Relaxed surfaces of TlGe3Ta12C6Se6 (P-62m)

Miller indices refer to the conventional cell with roughly a = 5.8 Å, c = 17.3 Å. A slab's termination, or an adsorbate's site, needn't be the most stable one. Unless it was free, the lattice is the bulk crystal's, which may come from another functional.

A (0001) slab (6 C, 3 Ge, 6 Se, 12 Ta and 1 Tl atoms), relaxed in RPBE with the first 19 atoms held:
28
Lattice="5.7941 0 0 -2.8971 5.0179 0 0 0 29.7568" pbc="T T F"
Tl 0 0 6.639
Se 1.936 0 9.021
Se -0.968 1.677 9.021
Se 1.929 3.341 9.021
Ta 3.866 0 10.822
Ta 0.964 1.67 10.822
Ta -1.933 3.348 10.822
C 0 0 11.983
C 2.897 1.673 11.982
C 0 3.345 11.982
Ta 1.932 0 13.115
Ta -0.966 1.673 13.115
Ta 1.931 3.345 13.115
Ge 3.863 0 15.046
Ge 0.965 1.672 15.046
Ge -1.932 3.346 15.046
Ta 1.932 0 16.977
Ta -0.966 1.673 16.977
Ta 1.931 3.345 16.977
C 0 0 18.117
C 2.897 1.673 18.118
C 0 3.345 18.118
Ta 3.862 0 19.288
Ta 0.966 1.673 19.288
Ta -1.931 3.345 19.288
Se 1.931 0 21.07
Se -0.965 1.672 21.07
Se 1.932 3.346 21.07

A (0001) slab with O added as an adsorbate (6 C, 3 Ge, 1 O, 6 Se, 12 Ta and 1 Tl atoms), relaxed in RPBE with the first 24 atoms held:
29
Lattice="5.7941 0 0 -2.8971 5.0179 0 0 0 29.7568" pbc="T T F"
Se 1.931 0 6.192
Se -0.966 1.673 6.192
Se 1.931 3.345 6.192
Ta 3.862 0 7.973
Ta 0.966 1.673 7.973
Ta -1.931 3.345 7.973
C 0 0 9.148
C 2.897 1.673 9.148
C 0 3.345 9.148
Ta 1.932 0 10.28
Ta -0.966 1.673 10.28
Ta 1.931 3.345 10.28
Ge 3.863 0 12.211
Ge 0.965 1.672 12.211
Ge -1.932 3.346 12.211
Ta 1.932 0 14.142
Ta -0.966 1.673 14.142
Ta 1.931 3.345 14.142
C 0 0 15.274
C 2.897 1.673 15.274
C 0 3.345 15.274
Ta 3.866 0 16.434
Ta 0.964 1.67 16.434
Ta -1.933 3.348 16.434
Se 4.819 1.67 18.236
Se 1.932 3.346 18.162
Se -0.964 5.009 18.236
O 1.974 3.419 19.932
Tl 0.176 0.305 20.948

A (0001) slab (6 C, 3 Ge, 6 Se, 12 Ta and 1 Tl atoms), relaxed in RPBE with the first 24 atoms held:
28
Lattice="5.7941 0 0 -2.8971 5.0179 0 0 0 29.7568" pbc="T T F"
Se 1.931 0 6.192
Se -0.966 1.673 6.192
Se 1.931 3.345 6.192
Ta 3.862 0 7.973
Ta 0.966 1.673 7.973
Ta -1.931 3.345 7.973
C 0 0 9.148
C 2.897 1.673 9.148
C 0 3.345 9.148
Ta 1.932 0 10.28
Ta -0.966 1.673 10.28
Ta 1.931 3.345 10.28
Ge 3.863 0 12.211
Ge 0.965 1.672 12.211
Ge -1.932 3.346 12.211
Ta 1.932 0 14.142
Ta -0.966 1.673 14.142
Ta 1.931 3.345 14.142
C 0 0 15.274
C 2.897 1.673 15.274
C 0 3.345 15.274
Ta 3.866 0 16.434
Ta 0.964 1.67 16.434
Ta -1.933 3.348 16.434
Se 4.824 1.676 18.236
Se 1.929 3.342 18.238
Se -0.961 5.015 18.236
Tl 0.019 0.033 20.62
